Relaxed structures from a DFT study of a single Cu adatom on two layers of pseudomorphic Ru on Cu(111)

They can include metastable forms and reference structures, such as a clean host or a free molecule. Learned potentials proposed many of the starting structures, and made any amorphous part.

A clean slab (Cu48Ru32, net moment 8.5 μB), relaxed in r2SCAN+rVV10 with the first 32 atoms held:
80
Lattice="10.0709 0 0 5.0354 8.7217 0 0 0 23.7" pbc="T T F"
Cu 1.259 0.727 2
Cu 3.777 0.727 2
Cu 6.294 0.727 2
Cu 8.812 0.727 2
Cu 2.518 2.907 2
Cu 5.035 2.907 2
Cu 7.553 2.907 2
Cu 10.071 2.907 2
Cu 3.777 5.088 2
Cu 6.294 5.088 2
Cu 8.812 5.088 2
Cu 11.33 5.088 2
Cu 5.035 7.268 2
Cu 7.553 7.268 2
Cu 10.071 7.268 2
Cu 12.589 7.268 2
Cu 2.518 1.454 4.056
Cu 5.035 1.454 4.056
Cu 7.553 1.454 4.056
Cu 10.071 1.454 4.056
Cu 3.777 3.634 4.056
Cu 6.294 3.634 4.056
Cu 8.812 3.634 4.056
Cu 11.33 3.634 4.056
Cu 5.035 5.814 4.056
Cu 7.553 5.814 4.056
Cu 10.071 5.814 4.056
Cu 12.589 5.814 4.056
Cu 6.294 7.995 4.056
Cu 8.812 7.995 4.056
Cu 11.33 7.995 4.056
Cu 13.848 7.995 4.056
Cu 0 0 6.104
Cu 2.518 0 6.104
Cu 5.035 0 6.104
Cu 7.553 0 6.104
Cu 1.259 2.18 6.104
Cu 3.777 2.18 6.104
Cu 6.294 2.18 6.104
Cu 8.812 2.18 6.104
Cu 2.518 4.361 6.104
Cu 5.035 4.361 6.104
Cu 7.553 4.361 6.104
Cu 10.071 4.361 6.104
Cu 3.777 6.541 6.104
Cu 6.294 6.541 6.104
Cu 8.812 6.541 6.104
Cu 11.33 6.541 6.104
Ru 1.259 0.727 8.322
Ru 3.777 0.727 8.322
Ru 6.294 0.727 8.322
Ru 8.812 0.727 8.322
Ru 2.518 2.907 8.322
Ru 5.035 2.907 8.322
Ru 7.553 2.907 8.322
Ru 10.071 2.907 8.322
Ru 3.777 5.088 8.322
Ru 6.294 5.088 8.322
Ru 8.812 5.088 8.322
Ru 11.33 5.088 8.322
Ru 5.035 7.268 8.322
Ru 7.553 7.268 8.322
Ru 10.071 7.268 8.322
Ru 12.589 7.268 8.322
Ru 2.518 1.454 10.46
Ru 5.035 1.454 10.46
Ru 7.553 1.454 10.46
Ru 10.071 1.454 10.46
Ru 3.777 3.634 10.46
Ru 6.294 3.634 10.46
Ru 8.812 3.634 10.46
Ru 11.33 3.634 10.46
Ru 5.035 5.814 10.46
Ru 7.553 5.814 10.46
Ru 10.071 5.814 10.46
Ru 12.589 5.814 10.46
Ru 6.294 7.995 10.46
Ru 8.812 7.995 10.46
Ru 11.33 7.995 10.46
Ru 13.848 7.995 10.46

A clean slab (Cu48Ru32), relaxed in PBEsol with the first 32 atoms held:
80
Lattice="10.08 0 0 5.04 8.7295 0 0 0 23.7213" pbc="T T F"
Cu 1.26 0.727 2.002
Cu 3.78 0.727 2.002
Cu 6.3 0.727 2.002
Cu 8.82 0.727 2.002
Cu 2.52 2.91 2.002
Cu 5.04 2.91 2.002
Cu 7.56 2.91 2.002
Cu 10.08 2.91 2.002
Cu 3.78 5.092 2.002
Cu 6.3 5.092 2.002
Cu 8.82 5.092 2.002
Cu 11.34 5.092 2.002
Cu 5.04 7.275 2.002
Cu 7.56 7.275 2.002
Cu 10.08 7.275 2.002
Cu 12.6 7.275 2.002
Cu 2.52 1.455 4.059
Cu 5.04 1.455 4.059
Cu 7.56 1.455 4.059
Cu 10.08 1.455 4.059
Cu 3.78 3.637 4.059
Cu 6.3 3.637 4.059
Cu 8.82 3.637 4.059
Cu 11.34 3.637 4.059
Cu 5.04 5.82 4.059
Cu 7.56 5.82 4.059
Cu 10.08 5.82 4.059
Cu 12.6 5.82 4.059
Cu 6.3 8.002 4.059
Cu 8.82 8.002 4.059
Cu 11.34 8.002 4.059
Cu 13.86 8.002 4.059
Cu 0 0 6.109
Cu 2.52 0 6.109
Cu 5.04 0 6.109
Cu 7.56 0 6.109
Cu 1.26 2.182 6.109
Cu 3.78 2.182 6.109
Cu 6.3 2.182 6.109
Cu 8.82 2.182 6.109
Cu 2.52 4.365 6.109
Cu 5.04 4.365 6.109
Cu 7.56 4.365 6.109
Cu 10.08 4.365 6.109
Cu 3.78 6.547 6.109
Cu 6.3 6.547 6.109
Cu 8.82 6.547 6.109
Cu 11.34 6.547 6.109
Ru 1.26 0.727 8.32
Ru 3.78 0.727 8.32
Ru 6.3 0.727 8.32
Ru 8.82 0.727 8.32
Ru 2.52 2.91 8.32
Ru 5.04 2.91 8.32
Ru 7.56 2.91 8.32
Ru 10.08 2.91 8.32
Ru 3.78 5.092 8.32
Ru 6.3 5.092 8.32
Ru 8.82 5.092 8.32
Ru 11.34 5.092 8.32
Ru 5.04 7.275 8.32
Ru 7.56 7.275 8.32
Ru 10.08 7.275 8.32
Ru 12.6 7.275 8.32
Ru 2.52 1.455 10.444
Ru 5.04 1.455 10.444
Ru 7.56 1.455 10.444
Ru 10.08 1.455 10.444
Ru 3.78 3.637 10.444
Ru 6.3 3.637 10.444
Ru 8.82 3.637 10.444
Ru 11.34 3.637 10.444
Ru 5.04 5.82 10.444
Ru 7.56 5.82 10.444
Ru 10.08 5.82 10.444
Ru 12.6 5.82 10.444
Ru 6.3 8.002 10.444
Ru 8.82 8.002 10.444
Ru 11.34 8.002 10.444
Ru 13.86 8.002 10.444

A clean slab (Cu48Ru32), relaxed in PBEsol with the first 32 atoms held:
80
Lattice="10.08 0 0 5.04 8.7295 0 0 0 23.7213" pbc="T T F"
Cu 1.26 0.728 2.002
Cu 3.78 0.728 2.002
Cu 6.3 0.728 2.002
Cu 8.82 0.728 2.002
Cu 2.52 2.91 2.002
Cu 5.04 2.91 2.002
Cu 7.56 2.91 2.002
Cu 10.08 2.91 2.002
Cu 3.78 5.092 2.002
Cu 6.3 5.092 2.002
Cu 8.82 5.092 2.002
Cu 11.34 5.092 2.002
Cu 5.04 7.275 2.002
Cu 7.56 7.275 2.002
Cu 10.08 7.275 2.002
Cu 12.6 7.275 2.002
Cu 2.52 1.455 4.059
Cu 5.04 1.455 4.059
Cu 7.56 1.455 4.059
Cu 10.08 1.455 4.059
Cu 3.78 3.638 4.059
Cu 6.3 3.638 4.059
Cu 8.82 3.638 4.059
Cu 11.34 3.638 4.059
Cu 5.04 5.82 4.059
Cu 7.56 5.82 4.059
Cu 10.08 5.82 4.059
Cu 12.6 5.82 4.059
Cu 6.3 8.002 4.059
Cu 8.82 8.002 4.059
Cu 11.34 8.002 4.059
Cu 13.86 8.002 4.059
Cu 1.26 2.183 6.13
Cu 3.78 2.193 6.104
Cu 6.3 2.183 6.13
Cu 8.82 2.193 6.104
Cu 2.529 4.36 6.104
Cu 5.031 4.36 6.104
Cu 7.569 4.36 6.104
Cu 10.071 4.36 6.104
Cu 3.78 6.547 6.13
Cu 8.82 6.547 6.13
Cu 6.3 6.557 6.104
Cu 11.34 6.557 6.104
Cu 5.048 8.725 6.104
Cu 7.551 8.725 6.104
Cu 10.088 8.725 6.104
Cu 12.591 8.725 6.104
Ru 3.78 0.728 8.212
Ru 8.82 0.728 8.212
Ru 6.3 5.092 8.212
Ru 11.34 5.092 8.212
Ru 1.26 0.727 8.366
Ru 6.3 0.727 8.366
Ru 2.52 2.91 8.366
Ru 5.04 2.91 8.366
Ru 7.56 2.91 8.366
Ru 10.08 2.91 8.366
Ru 3.78 5.092 8.366
Ru 8.82 5.092 8.366
Ru 5.04 7.275 8.366
Ru 7.56 7.275 8.366
Ru 10.08 7.275 8.366
Ru 12.6 7.275 8.366
Ru 3.78 3.638 10.44
Ru 8.82 3.638 10.44
Ru 6.3 8.002 10.44
Ru 11.34 8.002 10.44
Ru 2.513 1.459 10.472
Ru 5.047 1.459 10.472
Ru 7.553 1.459 10.472
Ru 10.087 1.459 10.472
Ru 6.3 3.63 10.472
Ru 11.34 3.63 10.472
Ru 5.033 5.824 10.472
Ru 7.567 5.824 10.472
Ru 10.073 5.824 10.472
Ru 12.606 5.824 10.472
Ru 8.82 7.994 10.472
Ru 13.86 7.994 10.472

A clean slab (Cu48Ru32), relaxed in RPBE with the first 32 atoms held:
80
Lattice="10.3891 0 0 5.1946 8.9972 0 0 0 24.4489" pbc="T T F"
Cu 1.299 0.75 2.063
Cu 3.896 0.75 2.063
Cu 6.493 0.75 2.063
Cu 9.091 0.75 2.063
Cu 2.597 2.999 2.063
Cu 5.195 2.999 2.063
Cu 7.792 2.999 2.063
Cu 10.389 2.999 2.063
Cu 3.896 5.248 2.063
Cu 6.493 5.248 2.063
Cu 9.091 5.248 2.063
Cu 11.688 5.248 2.063
Cu 5.195 7.498 2.063
Cu 7.792 7.498 2.063
Cu 10.389 7.498 2.063
Cu 12.986 7.498 2.063
Cu 2.597 1.5 4.184
Cu 5.195 1.5 4.184
Cu 7.792 1.5 4.184
Cu 10.389 1.5 4.184
Cu 3.896 3.749 4.184
Cu 6.493 3.749 4.184
Cu 9.091 3.749 4.184
Cu 11.688 3.749 4.184
Cu 5.195 5.998 4.184
Cu 7.792 5.998 4.184
Cu 10.389 5.998 4.184
Cu 12.987 5.998 4.184
Cu 6.493 8.248 4.184
Cu 9.091 8.248 4.184
Cu 11.688 8.248 4.184
Cu 14.285 8.248 4.184
Cu 0 0 6.294
Cu 2.597 0 6.294
Cu 5.195 0 6.294
Cu 7.792 0 6.294
Cu 1.299 2.249 6.294
Cu 3.896 2.249 6.294
Cu 6.493 2.249 6.294
Cu 9.091 2.249 6.294
Cu 2.597 4.499 6.294
Cu 5.195 4.499 6.294
Cu 7.792 4.499 6.294
Cu 10.389 4.499 6.294
Cu 3.896 6.748 6.294
Cu 6.493 6.748 6.294
Cu 9.091 6.748 6.294
Cu 11.688 6.748 6.294
Ru 1.299 0.75 8.552
Ru 3.896 0.75 8.552
Ru 6.493 0.75 8.552
Ru 9.091 0.75 8.552
Ru 2.597 2.999 8.552
Ru 5.195 2.999 8.552
Ru 7.792 2.999 8.552
Ru 10.389 2.999 8.552
Ru 3.896 5.248 8.552
Ru 6.493 5.248 8.552
Ru 9.091 5.248 8.552
Ru 11.688 5.248 8.552
Ru 5.195 7.498 8.552
Ru 7.792 7.498 8.552
Ru 10.389 7.498 8.552
Ru 12.986 7.498 8.552
Ru 2.597 1.5 10.671
Ru 5.195 1.5 10.671
Ru 7.792 1.5 10.671
Ru 10.389 1.5 10.671
Ru 3.896 3.749 10.671
Ru 6.493 3.749 10.671
Ru 9.091 3.749 10.671
Ru 11.688 3.749 10.671
Ru 5.195 5.998 10.671
Ru 7.792 5.998 10.671
Ru 10.389 5.998 10.671
Ru 12.987 5.998 10.671
Ru 6.493 8.248 10.671
Ru 9.091 8.248 10.671
Ru 11.688 8.248 10.671
Ru 14.285 8.248 10.671
